Relaxed structures from a DFT study of these cases:
- Sn on Ga's site with added F near the interface of amorphous Al2O3 on amorphous InGaZnO4
- Sn on Ga's site near the interface of amorphous Al2O3 on amorphous InGaZnO4

They can include metastable forms and reference structures, such as a clean host or a free molecule. Learned potentials proposed many of the starting structures, and made any amorphous part.

A periodic cell (Al52FGa19In20O158SnZn20, charge +1, net moment 1 μB), relaxed in HSE06:
271
Lattice="11 0 0 0 11 0 0 0 25.6374" pbc="T T T"
O 7.583 9.473 0.197
O 0.272 9.915 0.22
Ga 8.326 3.759 0.297
In 2.596 3.948 0.49
O 5.699 7.198 0.638
Zn 6.981 0.245 0.704
Zn 3.575 0.543 0.683
In 9.41 9.084 1.01
Ga 5.692 5.308 1.052
O 8.992 5.329 1.082
In 3.581 7.516 1.062
O 1.401 7.724 1.125
O 5.847 3.236 1.162
In 10.964 6.141 1.159
O 3.842 5.39 1.309
O 3.073 2.202 1.648
O 9.106 2.679 1.598
Zn 0.011 2.891 1.625
O 3.316 9.836 1.623
O 0.4 0.956 1.726
Zn 1.438 9.658 1.828
O 0.932 4.481 2.169
O 5.797 0.306 2.34
O 8.737 10.624 2.392
O 9.611 7.561 2.489
Ga 5.753 2.132 2.555
O 6.346 5.578 2.845
Zn 8.406 5.832 2.912
Ga 10.302 0.313 3.033
O 4.234 7.696 3.077
Ga 2.795 2.022 3.437
Zn 8.805 2.897 3.477
O 0.332 9.739 3.466
In 4.183 9.881 3.516
O 0.977 6.691 3.685
O 7.114 2.115 3.804
O 4.545 2.696 3.866
Zn 4.892 4.713 3.914
Ga 10.688 7.982 3.926
Ga 1.288 4.857 3.975
In 7.291 10.932 4.061
O 2.856 0.382 4.227
O 9.291 4.57 4.238
Zn 2.798 7.096 4.21
O 1.551 2.998 4.312
In 5.961 7.337 4.261
O 10.052 1.468 4.447
O 5.952 9.396 4.415
O 3.132 5.177 4.61
O 7.845 6.902 4.95
Zn 1.488 10.199 5.03
O 2.821 8.815 5.078
O 8.682 10.073 5.383
Ga 5.661 2.474 5.458
O 6.098 4.283 5.474
Zn 0.094 2.92 5.632
O 10.553 8.096 5.718
O 6.479 0.911 5.871
O 0.785 4.903 5.914
In 8.213 5.012 5.914
O 4.972 6.876 6.092
In 9.673 0.55 6.384
In 2.692 4.089 6.47
In 8.582 8.242 6.476
O 4.113 2.424 6.586
Zn 0.157 6.529 6.729
O 0.666 10.719 6.717
In 3.71 8.286 6.867
Zn 2.739 0.971 6.979
O 9.686 2.627 7.026
O 1.44 2.478 7.126
Zn 5.585 5.364 7.237
O 4.011 10.389 7.221
O 9.267 6.316 7.366
O 1.596 7.692 7.638
O 6.968 8.874 7.636
In 6.237 10.86 7.576
O 7.369 4.376 7.702
Ga 0.74 9.332 7.943
O 8.375 0.431 8.047
O 3.972 4.55 8.08
In 7.998 2.531 8.48
O 6.025 1.859 8.62
Ga 4.352 2.703 8.551
O 10.046 9.023 8.649
In 0.08 3.124 8.698
O 3.286 1.181 9.048
Zn 8.369 5.485 8.998
O 3.998 8.306 8.953
O 5.91 6.101 9.142
Ga 3.73 10.23 9.129
In 6.121 8.156 9.346
O 1.841 9.891 9.373
O 1.508 4.171 9.609
Zn 2.087 7.449 9.553
O 5.557 10.384 9.637
O 9.216 3.739 9.713
O 10.79 1.327 9.78
In 9.355 10.849 9.804
Zn 1.594 0.777 10.009
Ga 4.607 5.248 10.099
O 8.258 7.039 10.208
Ga 9.942 7.885 10.207
O 4.556 3.42 10.319
Zn 6.085 1.106 10.498
O 0.389 6.835 10.539
O 8.013 1.274 10.616
O 3.202 6.367 10.731
O 9.868 9.463 11.23
In 1.53 5.003 11.444
O 6.06 8.326 11.435
O 2.217 1.448 11.679
In 9.306 2.498 11.658
Ga 3.665 2.559 11.723
O 5.429 5.878 11.922
Ga 4.285 7.465 11.909
O 3.68 9.336 11.935
Sn 7.293 6.797 12.127
O 5.113 1.447 12.16
O 10.722 3.843 12.277
Zn 9.956 5.679 12.377
O 8.093 4.967 12.484
Zn 5.418 9.983 12.545
O 3.064 4.063 12.557
O 9.167 7.401 12.712
O 10.304 0.982 12.818
Ga 10.093 9.005 12.989
Ga 1.113 1.185 13.098
O 0.798 8.316 13.413
Ga 2.525 9.124 13.38
Zn 4.518 4.879 13.503
O 0.701 5.591 13.51
O 3.45 7.306 13.521
O 7.997 2.263 13.582
Ga 6.116 1.819 13.719
F 6.656 7.713 13.776
O 5.985 3.694 13.949
O 6.363 10.823 13.91
Al 7.762 4.11 14.044
O 1.734 10.73 13.979
Al 0.142 3.998 14.152
O 1.132 2.558 14.258
O 9.568 9.855 14.5
Al 0.773 6.966 14.562
In 9.352 0.982 14.746
O 9.469 4 14.835
O 7.413 5.546 15.16
O 3.226 9.175 15.173
Al 3.688 7.437 15.349
O 4.193 5.612 15.376
O 5.447 1.53 15.519
O 10.269 7.154 15.451
O 2.039 6.711 15.698
O 5.616 7.546 15.659
Al 2.045 10.371 15.749
Al 6.259 10.967 15.674
O 3.123 3.358 15.894
Al 9.922 8.885 15.93
O 0.738 4.269 15.994
Al 8.726 6.419 16.034
Al 1.446 2.5 16.063
Al 2.514 5.004 16.109
Al 5.836 5.684 16.053
O 7.924 0.291 16.216
O 2.241 0.972 16.348
O 10.546 1.916 16.297
O 8.345 8.171 16.417
O 0.506 9.595 16.391
Al 4.647 2.759 16.51
Al 9.82 3.56 16.663
O 5.651 9.755 16.806
O 5.764 4.106 16.936
Al 6.714 8.265 17.043
O 8.118 2.812 17.22
O 9 5.141 17.241
O 3.985 7.63 17.327
O 6.744 6.38 17.516
Al 7.353 4.327 17.694
O 2.768 10.121 17.675
Al 7.96 1.152 17.775
Al 4.26 9.297 17.824
O 2.545 5.202 17.872
O 4.29 1.915 17.998
O 1.545 2.577 18.065
Al 0.998 9.554 18.13
Al 2.646 1.037 18.181
Al 2.775 6.852 18.393
O 10.357 3.492 18.491
O 1.419 7.918 18.586
O 6.545 0.556 18.66
O 9.396 0.816 18.745
Al 10.945 1.8 18.743
Al 1.205 4.293 18.69
O 10.268 9.087 18.685
O 0.933 0.208 18.845
O 6.878 8.529 18.787
O 0.173 5.725 18.941
Al 7.291 6.791 19.235
Al 9.517 5.027 19.266
Al 10.748 7.423 19.34
O 7.557 4.695 19.406
O 9.015 6.807 19.417
Al 5.143 1.495 19.508
O 4.615 9.329 19.615
Al 9.525 10.32 19.698
Al 6.434 9.99 19.831
O 3.345 0.842 19.929
O 3.53 6.717 19.978
O 1.948 4.232 20.374
O 6.016 6.38 20.392
O 0.511 1.919 20.487
O 6.012 2.789 20.481
O 8.037 10.246 20.555
Al 1.046 0.192 20.746
Al 6.205 4.605 20.817
Al 4.912 7.76 20.759
O 5.598 0.341 20.893
O 2.091 9.723 20.852
O 9.851 4.661 20.982
Al 3.788 10.417 20.972
Al 3.014 5.467 21.099
O 0.16 7.449 21.056
O 10.491 10.41 21.116
Al 1.365 2.999 21.516
O 6.264 8.791 21.457
O 4.435 4.564 21.666
Al 6.635 1.653 21.834
Al 1.701 8.164 21.799
Al 0.122 5.759 21.857
O 3.675 8.284 22
O 1.9 6.287 22.187
Al 7.638 9.634 22.161
O 8.293 2.342 22.258
O 7.229 4.849 22.325
Al 8.904 4.191 22.409
O 2.749 2.444 22.52
O 1.06 0.465 22.551
O 0.533 3.997 22.67
O 3.908 10.925 22.773
Al 4.191 3.358 22.934
Al 10.653 10.251 22.89
O 7.026 0.112 23.028
O 9.103 9.078 22.998
O 5.645 2.379 23.146
O 9.823 5.926 23.103
Al 2.521 0.847 23.328
O 0.805 8.863 23.285
O 5.068 6.468 23.591
Al 4.177 7.929 23.636
Al 6.609 5.766 23.714
Al 9.313 7.456 23.757
Al 5.388 10.844 23.753
Al 8.726 1.722 23.874
O 10.029 0.543 24.179
O 9.353 3.538 24.201
O 7.613 7.168 24.189
O 5.388 9.137 24.245
Al 0.133 3.938 24.344
O 4.093 3.48 24.694
O 2.856 8.055 24.766
O 2.171 0.528 24.979
Al 5.741 2.637 25.03
Al 1.064 8.396 25.015
O 6.719 4.624 25.105
O 5.226 0.812 25.244
O 7.532 1.967 25.185
O 1.023 5.146 25.23
O 10.295 7.659 25.221
Al 6.572 8.216 25.184
O 0.617 2.576 25.343
Al 0.463 0.749 25.493

A periodic cell (Al52FGa19In20O158SnZn20, charge +1, net moment 1 μB), relaxed in HSE06:
271
Lattice="11 0 0 0 11 0 0 0 25.6374" pbc="T T T"
O 7.575 9.433 0.208
O 0.269 9.882 0.217
Ga 8.311 3.731 0.278
In 2.591 3.92 0.458
O 5.701 7.155 0.649
Zn 6.935 0.2 0.667
Zn 3.558 0.516 0.679
In 9.405 9.044 1.019
Ga 5.68 5.272 1.074
O 8.975 5.311 1.053
In 10.944 6.114 1.121
In 3.578 7.484 1.074
O 1.388 7.681 1.11
O 5.838 3.205 1.174
O 3.829 5.363 1.283
O 3.049 2.19 1.634
O 9.085 2.669 1.596
Zn 10.988 2.869 1.585
O 3.341 9.778 1.594
O 0.398 0.944 1.688
Zn 1.461 9.615 1.804
O 0.906 4.458 2.165
O 5.803 0.265 2.332
O 8.768 10.555 2.428
O 9.605 7.516 2.521
Ga 5.789 2.089 2.565
O 6.361 5.531 2.887
Zn 8.418 5.781 2.896
Ga 10.338 0.282 3.003
O 4.253 7.661 3.101
Ga 2.799 2 3.424
O 0.364 9.711 3.442
Zn 8.809 2.859 3.488
In 4.234 9.846 3.489
O 1.037 6.738 3.7
O 7.136 2.043 3.822
O 4.565 2.641 3.872
Ga 1.344 4.891 3.908
Ga 10.701 7.98 3.932
Zn 4.985 4.629 3.99
O 2.848 0.322 4.109
In 7.315 10.863 4.064
O 9.271 4.558 4.23
Zn 2.841 7.126 4.301
In 5.959 7.28 4.34
O 10.119 1.456 4.387
O 1.629 3.01 4.398
O 5.998 9.323 4.379
O 3.199 5.183 4.544
Zn 1.545 10.142 4.985
O 7.812 6.865 5.115
O 2.937 8.831 5.179
Ga 5.618 2.321 5.502
O 8.661 10.057 5.487
Zn 10.922 3.137 5.631
O 6.081 4.128 5.625
O 10.614 8.198 5.734
O 0.812 4.959 5.803
O 6.422 0.751 5.855
In 8.218 4.917 5.967
In 2.671 3.954 6.242
O 5.005 6.837 6.236
In 9.623 0.651 6.314
O 3.938 2.21 6.495
O 9.277 2.753 6.637
Zn 0.272 6.583 6.636
In 8.611 8.236 6.588
O 0.736 10.797 6.673
Zn 2.387 0.976 7.038
In 3.814 8.297 7.014
O 1.213 2.632 7.178
O 9.438 6.325 7.297
Zn 5.587 5.308 7.401
O 4.23 10.311 7.363
O 1.684 7.74 7.588
In 6.335 10.849 7.687
Ga 0.68 9.338 7.841
O 3.853 4.366 7.925
O 7.415 4.6 7.89
O 7.026 8.857 7.927
O 8.454 0.508 8.078
O 6.077 1.955 8.382
Ga 4.299 2.529 8.405
In 8.101 2.662 8.426
O 10.033 9.071 8.652
O 3.05 1.171 8.918
Zn 8.823 5.521 8.948
In 0.509 3.155 9.041
Ga 3.78 10.332 9.188
O 5.382 5.948 9.345
O 4.132 8.436 9.273
O 1.827 9.789 9.299
O 9.595 3.806 9.531
In 6.265 7.792 9.536
Zn 1.891 7.638 9.552
O 10.932 1.294 9.795
O 1.935 4.368 9.844
Ga 3.807 5.024 9.781
In 9.343 10.989 9.88
O 5.365 10.906 10.011
O 8.231 7.005 10.117
Zn 1.61 0.491 10.236
O 4.508 3.23 10.211
Ga 9.859 7.95 10.274
O 0.305 6.864 10.368
O 8.038 1.618 10.505
Zn 6.076 1.704 10.468
O 3.005 6.549 10.779
O 9.808 9.542 11.273
Ga 3.963 8.007 11.365
O 5.737 8.639 11.454
In 1.313 5.321 11.623
O 2.209 1.496 11.736
Ga 3.559 2.707 11.745
In 9.355 2.767 11.665
O 3.212 9.7 11.757
Zn 7.901 6.123 11.924
Zn 5.03 10.614 12.012
O 0.077 3.71 12.206
O 5.069 1.635 12.319
O 8.203 4.329 12.349
O 3.255 4.361 12.383
O 9.614 7.2 12.475
O 6.152 6.363 12.693
O 10.21 1.133 12.844
Ga 10.1 9.003 13.028
Ga 1.03 1.282 13.133
F 7.957 8.457 13.238
Zn 4.674 5.22 13.305
O 3.904 7.721 13.332
O 0.859 8.31 13.411
Ga 2.496 9.264 13.427
Sn 5.997 8.171 13.473
O 0.827 5.579 13.641
O 7.786 2.142 13.843
Ga 5.956 2.159 13.847
O 5.873 10.164 13.904
Al 0.162 3.999 14.038
O 1.636 10.811 14.038
O 5.983 3.955 14.116
Al 7.867 4.053 14.059
O 1.207 2.612 14.316
O 9.688 9.912 14.54
Al 0.738 6.988 14.604
In 9.319 1.028 14.801
O 9.546 3.806 14.795
O 7.606 5.596 15.045
O 3.164 9.202 15.204
O 4.205 5.716 15.319
O 5.312 1.446 15.429
O 5.758 7.589 15.401
O 10.264 7.208 15.517
Al 3.754 7.51 15.486
Al 6.113 10.858 15.562
O 2.084 6.778 15.659
Al 5.929 5.609 15.803
Al 2.007 10.419 15.794
O 3.145 3.41 15.898
Al 9.92 8.937 15.996
O 7.778 0.233 16.127
Al 1.482 2.529 16.104
O 0.729 4.269 16.11
Al 2.526 5.054 16.077
Al 8.715 6.478 16.124
O 2.312 1.007 16.372
O 10.598 1.859 16.374
O 8.319 8.244 16.426
O 0.511 9.624 16.445
Al 4.631 2.753 16.508
Al 9.903 3.548 16.641
O 5.808 4.078 16.822
O 5.572 9.726 16.794
Al 6.629 8.221 16.962
O 8.127 2.741 17.179
O 9.011 5.089 17.204
O 6.784 6.362 17.36
O 3.978 7.645 17.366
Al 7.368 4.26 17.632
Al 7.904 1.077 17.71
O 2.76 10.133 17.717
O 2.554 5.223 17.852
Al 4.243 9.298 17.878
O 4.32 1.927 18.004
O 1.564 2.568 18.089
Al 2.66 1.043 18.205
Al 1.008 9.543 18.168
Al 2.776 6.852 18.41
O 10.347 3.468 18.492
Al 1.198 4.293 18.636
O 1.411 7.903 18.609
O 6.518 0.498 18.652
O 9.356 0.758 18.685
Al 10.917 1.768 18.685
O 6.783 8.47 18.735
O 10.257 9.062 18.671
O 0.913 0.198 18.857
O 0.154 5.71 18.921
Al 7.251 6.743 19.147
Al 9.501 5 19.23
O 7.522 4.679 19.339
O 8.982 6.784 19.337
Al 10.724 7.4 19.322
Al 5.155 1.465 19.513
O 4.591 9.315 19.652
Al 9.504 10.294 19.676
Al 6.416 9.941 19.815
O 3.368 0.832 19.929
O 3.517 6.704 19.996
O 1.926 4.225 20.348
O 6 6.346 20.345
O 0.47 1.9 20.472
O 6.017 2.766 20.474
O 8.02 10.169 20.528
Al 0.998 0.183 20.748
Al 6.192 4.583 20.79
Al 4.904 7.726 20.767
O 2.06 9.717 20.846
O 5.612 0.315 20.902
O 9.806 4.664 20.96
O 0.124 7.431 21.044
Al 3.765 10.395 20.978
Al 2.991 5.441 21.093
O 10.45 10.393 21.112
Al 1.341 2.986 21.477
O 6.251 8.745 21.466
O 4.418 4.537 21.652
Al 6.631 1.627 21.825
Al 0.093 5.74 21.834
Al 1.678 8.142 21.785
O 3.653 8.275 22.001
Al 7.626 9.597 22.149
O 8.284 2.314 22.248
O 1.871 6.267 22.173
O 7.208 4.824 22.309
Al 8.886 4.164 22.393
O 2.721 2.425 22.499
O 1.032 0.438 22.553
O 0.499 3.973 22.637
O 3.892 10.909 22.769
Al 4.178 3.321 22.911
Al 10.628 10.217 22.884
O 7.031 0.081 23.029
O 9.087 9.043 22.995
O 5.632 2.342 23.136
O 9.811 5.895 23.103
Al 2.499 0.831 23.315
O 0.787 8.833 23.278
O 5.055 6.454 23.576
Al 4.162 7.915 23.633
Al 6.588 5.734 23.705
Al 5.379 10.824 23.739
Al 9.294 7.424 23.753
Al 8.705 1.684 23.863
O 10.008 0.506 24.179
O 9.333 3.509 24.189
O 7.598 7.13 24.19
O 5.379 9.116 24.25
Al 0.114 3.912 24.314
O 4.082 3.446 24.673
O 2.848 8.027 24.768
O 2.164 0.503 24.969
Al 5.732 2.619 25.023
Al 1.058 8.368 25.004
O 6.692 4.583 25.096
O 5.213 0.788 25.236
O 7.517 1.938 25.178
O 1.009 5.109 25.214
O 10.278 7.633 25.218
Al 6.559 8.18 25.185
O 0.603 2.55 25.311
Al 0.452 0.718 25.47

A periodic cell (Al52FGa19In20O158SnZn20), relaxed in HSE06:
271
Lattice="11 0 0 0 11 0 0 0 25.6374" pbc="T T T"
O 7.6 9.477 0.235
O 0.276 9.918 0.246
Ga 8.306 3.752 0.323
In 2.598 3.956 0.504
Zn 6.904 0.234 0.633
O 5.716 7.196 0.635
Zn 3.591 0.532 0.681
Ga 5.705 5.316 1.084
O 9.007 5.316 1.088
In 3.598 7.523 1.062
O 1.407 7.709 1.111
In 9.424 9.079 1.084
O 5.881 3.228 1.18
In 10.974 6.134 1.156
O 3.853 5.405 1.292
O 3.094 2.208 1.623
O 9.079 2.667 1.62
Zn 10.983 2.881 1.629
O 3.361 9.779 1.565
O 0.408 0.96 1.752
Zn 1.488 9.638 1.825
O 5.742 0.287 2.239
O 0.94 4.454 2.17
O 9.686 7.516 2.529
O 8.846 10.537 2.549
Ga 5.822 2.081 2.556
O 6.411 5.563 2.865
Zn 8.471 5.775 2.949
Ga 10.414 0.282 3.129
O 4.36 7.696 3.065
Ga 2.887 1.998 3.416
In 4.34 9.869 3.429
Zn 8.85 2.81 3.534
O 0.442 9.698 3.486
O 1.11 6.685 3.675
O 7.169 1.975 3.812
O 4.634 2.651 3.878
Ga 1.378 4.839 3.95
Zn 5.037 4.664 3.993
Ga 10.796 7.941 3.95
O 2.957 0.32 4.095
Zn 2.936 7.083 4.231
In 7.496 10.888 4.24
O 1.671 2.964 4.341
O 9.304 4.504 4.26
In 6.081 7.334 4.298
O 6.106 9.396 4.368
O 10.109 1.427 4.53
O 3.234 5.146 4.545
O 7.946 6.887 5.035
Zn 1.669 10.15 4.994
O 3.012 8.793 5.098
Ga 5.731 2.361 5.504
O 6.202 4.162 5.528
Zn 0.119 2.888 5.63
O 8.821 10.069 5.643
O 10.694 8.059 5.742
O 0.855 4.842 5.843
O 6.655 0.881 6.002
In 8.265 4.972 5.964
O 5.08 6.788 6.088
In 2.793 3.971 6.323
O 4.145 2.264 6.551
In 8.746 8.193 6.65
In 9.834 0.5 6.698
Zn 0.309 6.461 6.707
O 0.879 10.692 6.684
In 3.881 8.229 6.909
Zn 2.756 0.872 7.057
O 9.723 2.591 7.069
O 1.497 2.492 7.157
O 4.176 10.335 7.245
Zn 5.631 5.343 7.359
O 9.434 6.206 7.364
O 1.786 7.584 7.57
In 6.426 10.782 7.702
O 7.431 4.393 7.795
O 7.052 8.758 7.768
Ga 0.831 9.188 7.79
O 3.973 4.444 7.963
O 8.461 0.387 8.335
In 8.043 2.527 8.549
Ga 4.403 2.676 8.523
O 10.149 8.846 8.458
O 6.05 1.855 8.662
In 0.219 3.023 8.741
Zn 8.547 5.476 9.01
O 4.187 8.261 9.009
O 3.335 1.12 9.078
Ga 3.881 10.149 9.113
O 5.898 6.067 9.244
O 1.957 9.726 9.222
O 10.963 1.037 9.325
Zn 2.211 7.58 9.579
In 6.296 8.101 9.588
O 9.452 3.777 9.672
O 5.675 10.35 9.725
Zn 1.641 0.502 9.958
Ga 9.966 7.868 10.048
O 1.589 3.847 10.055
O 8.306 7.016 10.201
In 9.402 0.138 10.313
O 4.466 3.422 10.345
Ga 4.685 5.274 10.337
O 0.453 6.869 10.39
Zn 6.056 1.13 10.578
O 7.946 1.64 10.645
O 3.168 6.356 10.745
Ga 2.853 3.031 11.171
O 9.714 9.307 11.219
In 1.137 5.274 11.622
O 2.251 1.33 11.655
In 9.153 2.943 11.723
O 3.069 9.256 11.677
O 5.841 8.366 11.759
Ga 4.137 7.535 11.889
O 5.397 5.859 12.02
Zn 7.455 6.316 11.967
O 10.13 0.887 12.242
O 5.163 1.256 12.273
Zn 3.738 10.994 12.325
O 0.032 3.441 12.363
O 8.199 4.627 12.475
O 2.774 4.173 12.59
Ga 0.809 1.266 12.865
Ga 9.743 8.969 13.032
O 8.178 7.898 13.181
Ga 2.187 8.969 13.319
Zn 4.413 4.767 13.391
O 0.446 8.226 13.414
O 3.264 7.342 13.474
O 0.345 5.56 13.573
Sn 6.432 8.787 13.644
Ga 6.083 1.851 13.721
O 7.94 2.165 13.734
F 4.625 9.783 13.702
O 1.659 10.789 13.752
O 5.936 3.704 14.003
Al 10.995 3.913 14.141
Al 7.744 4.072 14.086
O 6.902 10.563 14.247
O 0.528 2.156 14.442
O 9.627 10.037 14.521
Al 0.539 6.903 14.616
In 9.358 1.102 14.906
O 9.372 3.801 14.955
O 7.43 5.612 15.044
O 5.686 7.678 15.225
O 2.758 9.063 15.194
O 4.131 5.673 15.314
Al 3.539 7.457 15.309
O 5.46 1.473 15.476
O 1.912 6.629 15.633
O 10.151 7.271 15.612
Al 1.812 10.46 15.553
O 3.065 3.318 15.769
Al 5.808 5.73 15.834
Al 6.382 0.023 15.866
O 0.707 4.194 15.915
Al 2.46 4.971 16.039
Al 9.795 9.034 15.992
Al 1.336 2.46 16.12
Al 8.586 6.536 16.078
O 2.194 0.957 16.311
O 8.164 8.319 16.338
O 8.026 0.334 16.443
Al 4.617 2.767 16.414
O 0.367 9.78 16.41
O 10.49 1.904 16.671
Al 9.735 3.579 16.759
O 5.724 4.15 16.797
O 5.529 9.781 16.781
Al 6.504 8.258 16.937
O 8.915 5.191 17.223
O 3.92 7.666 17.267
O 8.043 2.868 17.351
O 6.669 6.435 17.351
Al 7.248 4.396 17.659
O 2.484 5.211 17.811
Al 4.17 9.318 17.833
O 2.729 10.194 17.78
Al 7.947 1.231 17.945
O 4.278 1.956 17.933
O 1.551 2.616 18.061
Al 0.974 9.635 18.098
Al 2.626 1.055 18.163
Al 2.701 6.876 18.32
O 10.345 3.589 18.536
O 1.358 7.973 18.513
O 6.471 0.565 18.65
Al 10.895 1.838 18.675
Al 1.166 4.33 18.695
O 6.724 8.522 18.714
O 10.214 9.153 18.655
O 0.866 0.255 18.863
O 9.329 0.922 18.949
O 0.144 5.793 18.941
Al 9.472 5.111 19.242
Al 7.21 6.828 19.177
O 8.95 6.884 19.336
Al 10.709 7.493 19.299
O 7.456 4.817 19.358
Al 5.101 1.546 19.483
O 4.549 9.369 19.63
Al 9.497 10.351 19.724
Al 6.37 9.989 19.809
O 3.338 0.931 19.909
O 3.448 6.757 19.925
O 5.996 2.838 20.449
O 1.911 4.269 20.366
O 5.939 6.429 20.361
O 0.484 1.968 20.471
O 7.987 10.175 20.514
Al 4.833 7.8 20.733
Al 0.976 0.244 20.752
Al 6.151 4.663 20.811
O 5.571 0.388 20.881
O 2.06 9.791 20.867
Al 3.748 10.502 20.942
O 9.77 4.75 20.962
O 0.116 7.515 21.025
Al 2.962 5.517 21.075
O 10.444 10.43 21.148
Al 1.331 3.034 21.508
O 6.189 8.817 21.458
O 4.385 4.606 21.647
Al 6.607 1.695 21.82
Al 0.063 5.816 21.829
Al 1.662 8.208 21.794
O 3.611 8.255 22.005
Al 7.593 9.634 22.144
O 1.83 6.312 22.164
O 8.272 2.372 22.255
O 7.195 4.887 22.314
Al 8.879 4.229 22.409
O 2.712 2.488 22.534
O 1.016 0.511 22.563
O 0.451 4.013 22.646
O 3.868 10.95 22.75
Al 4.162 3.405 22.933
Al 10.617 10.275 22.914
O 6.994 0.128 22.995
O 9.057 9.097 23.004
O 5.627 2.438 23.122
O 9.793 5.968 23.101
Al 2.487 0.879 23.331
O 0.77 8.886 23.294
O 5.043 6.465 23.599
Al 4.161 7.931 23.631
Al 6.589 5.78 23.729
Al 5.357 10.848 23.711
Al 9.289 7.488 23.776
Al 8.719 1.75 23.87
O 10 0.549 24.199
O 9.326 3.56 24.205
O 7.592 7.183 24.196
O 5.382 9.147 24.24
Al 0.114 3.934 24.339
O 4.085 3.505 24.694
O 2.843 8.063 24.758
O 2.162 0.538 24.985
Al 5.732 2.666 25.021
Al 1.055 8.405 25.021
O 6.708 4.627 25.11
O 5.201 0.835 25.182
O 7.514 1.97 25.171
O 1.02 5.133 25.223
O 10.276 7.677 25.239
Al 6.573 8.238 25.198
O 0.579 2.569 25.342
Al 0.456 0.747 25.519
